Relaxed structures from a DFT study of gaseous Mn(OAc); name: (acetato)manganese

They can include metastable forms and fragments. An ion may have rearranged or come apart. Learned potentials proposed many of the starting structures.

The neutral form of Mn(OAc) (2 C, 3 H, 1 Mn and 2 O atoms, septet), relaxed in ωB97X-D3(BJ):
8
pbc="F F F"
Mn -0.669 -2.533 1.211
O 0.686 -0.897 1.027
C -0.105 -0.358 0.193
C 0.249 0.954 -0.448
O -1.188 -0.947 -0.113
H 0.924 1.519 0.192
H -0.655 1.52 -0.669
H 0.759 0.742 -1.392

The cation of Mn(OAc) (2 C, 3 H, 1 Mn and 2 O atoms, charge +1, sextet), relaxed in ωB97X-D3(BJ):
8
pbc="F F F"
Mn -1.976 0.602 -1.815
O -0.03 0.373 -1.501
C -0.298 0.071 -0.281
C 0.768 -0.244 0.701
O -1.541 0.078 0.047
H 0.396 -0.95 1.442
H 1.026 0.687 1.215
H 1.654 -0.617 0.191

The anion of Mn(OAc) (2 C, 3 H, 1 Mn and 2 O atoms, charge -1, sextet), relaxed in ωB97X-D3(BJ):
8
pbc="F F F"
Mn -2.204 0.627 -2.157
O 0.072 0.537 -1.386
C -0.298 0.098 -0.264
C 0.78 -0.221 0.766
O -1.502 -0.108 0.039
H 1.258 -1.164 0.485
H 0.347 -0.325 1.761
H 1.546 0.557 0.757
